Relaxed crystal structures

CaBeZnAs2 (P3m1), relaxed in r2SCAN+rVV10:
{"group": "P3m1", "cell": {"a": 4.016, "c": 6.862}, "sites": [["Ca", "1a", 0, 0, 0], ["Be", "1b", "1/3", "2/3", 0.6274], ["Zn", "1c", "2/3", "1/3", 0.3741], ["As", "1b", "1/3", "2/3", 0.2701], ["As", "1c", "2/3", "1/3", 0.7339]]}

LiMgAlAs2 (P-4m2), relaxed in r2SCAN+rVV10:
{"group": "P-4m2", "cell": {"a": 4.162, "c": 5.947}, "sites": [["Al", "1a", 0, 0, 0], ["Mg", "1c", 0.5, 0.5, 0.5], ["Li", "1d", 0, 0, 0.5], ["As", "2g", 0, 0.5, 0.2351]]}

CaMg2AsP (P3m1), relaxed in r2SCAN+rVV10:
{"group": "P3m1", "cell": {"a": 4.278, "c": 7.005}, "sites": [["Ca", "1a", 0, 0, 0], ["Mg", "1b", "1/3", "2/3", 0.6429], ["Mg", "1c", "2/3", "1/3", 0.3743], ["As", "1b", "1/3", "2/3", 0.2532], ["P", "1c", "2/3", "1/3", 0.7504]]}

CaMg2SbAs (P3m1), relaxed in r2SCAN:
{"group": "P3m1", "cell": {"a": 4.508, "c": 7.345}, "sites": [["Ca", "1a", 0, 0, 0], ["Mg", "1b", "1/3", "2/3", 0.6077], ["Mg", "1c", "2/3", "1/3", 0.3452], ["As", "1b", "1/3", "2/3", 0.24], ["Sb", "1c", "2/3", "1/3", 0.7436]]}

Ca2Mg4As3P (P3m1), relaxed in r2SCAN+rVV10:
{"group": "P3m1", "cell": {"a": 4.307, "c": 14.091}, "sites": [["Ca", "1a", 0, 0, 0], ["Ca", "1a", 0, 0, 0.5046], ["As", "1b", "1/3", "2/3", 0.1258], ["Mg", "1c", "2/3", "1/3", 0.1848], ["Mg", "1b", "1/3", "2/3", 0.3195], ["As", "1c", "2/3", "1/3", 0.378], ["As", "1b", "1/3", "2/3", 0.6303], ["Mg", "1c", "2/3", "1/3", 0.6897], ["Mg", "1b", "1/3", "2/3", 0.8234], ["P", "1c", "2/3", "1/3", 0.8767]]}
